Relaxed crystal structures

Pb2(SeO4)F2 (C2/c), relaxed in r2SCAN:
{"group": "C2/c", "cell": {"a": 14.174, "b": 4.612, "c": 8.824, "beta": 108.74}, "sites": [["Pb", "8f", 0.1606, 0.0108, 0.0782], ["Se", "4e", 0, 0.4592, 0.25], ["O", "8f", 0.0072, 0.2448, 0.4043], ["O", "8f", 0.1016, 0.3431, 0.7922], ["F", "8f", 0.2472, 0.4509, 0.6198]]}

SrSeO3 (Pnma), relaxed in r2SCAN:
{"group": "Pnma", "cell": {"a": 12.514, "b": 5.476, "c": 4.469}, "sites": [["Sr", "4c", 0.15, 0.75, -0.0277], ["Se", "4c", 0.0788, 0.25, 0.502], ["O", "4c", 0.0547, 0.25, 0.876], ["O", "8d", 0.1646, 0.0103, 0.4671]]}

Hf(SeO3)2 (Pnnm), relaxed in r2SCAN:
{"group": "Pnnm", "cell": {"a": 8.651, "b": 6.58, "c": 5.533}, "sites": [["Hf", "2a", 0, 0, 0], ["Se", "4g", 0.259, 0.9652, 0.5], ["O", "4g", 0.3928, 0.7775, 0.5], ["O", "8h", 0.1477, 0.8891, 0.2641]]}

BaSeO4 (Cmcm), relaxed in r2SCAN:
{"group": "Cmcm", "cell": {"a": 7.82, "b": 7.068, "c": 7.973}, "sites": [["Ba", "4c", 0, 0.6599, 0.25], ["Se", "4c", 0, 0.1606, 0.25], ["O", "8g", 0.169, 0.0215, 0.25], ["O", "8f", 0, 0.3016, 0.0854]]}

SrSeO4 (Cmcm), relaxed in r2SCAN:
{"group": "Cmcm", "cell": {"a": 7.491, "b": 6.701, "c": 7.566}, "sites": [["Sr", "4c", 0, 0.648, 0.25], ["Se", "4c", 0, 0.151, 0.25], ["O", "8g", 0.1758, 0.0037, 0.25], ["O", "8f", 0, 0.3009, 0.0779]]}

Hf(SO4)(SeO3) (Pmn21), relaxed in r2SCAN:
{"group": "Pmn2_1", "cell": {"a": 5.531, "b": 8.597, "c": 6.47}, "sites": [["Hf", "2a", 0, 0.7705, 0], ["S", "2a", 0, 0.9564, 0.498], ["Se", "2a", 0, 0.4793, 0.5856], ["O", "2a", 0, 0.8533, 0.319], ["O", "2a", 0, 0.8584, 0.684], ["O", "4b", 0.2177, 0.0542, 0.4946], ["O", "2a", 0, 0.5757, 0.8125], ["O", "4b", 0.269, 0.6443, 0.1362]]}

Th(SO4)(SeO3) (Pmn21), relaxed in r2SCAN:
{"group": "Pmn2_1", "cell": {"a": 5.974, "b": 9.165, "c": 6.885}, "sites": [["Th", "2a", 0, 0.7709, 0], ["S", "2a", 0, 0.9605, 0.4959], ["Se", "2a", 0, 0.4818, 0.5805], ["O", "2a", 0, 0.8618, 0.3272], ["O", "2a", 0, 0.8726, 0.6741], ["O", "4b", 0.2016, 0.0531, 0.4898], ["O", "2a", 0, 0.5789, 0.7884], ["O", "4b", 0.282, 0.6329, 0.122]]}

Th(SeO3)2 (Pnnm), relaxed in r2SCAN:
{"group": "Pnnm", "cell": {"a": 9.061, "b": 7.033, "c": 5.911}, "sites": [["Th", "2a", 0, 0, 0], ["Se", "4g", 0.2738, 0.9778, 0.5], ["O", "4g", 0.3986, 0.7979, 0.5], ["O", "8h", 0.1653, 0.9151, 0.2779]]}
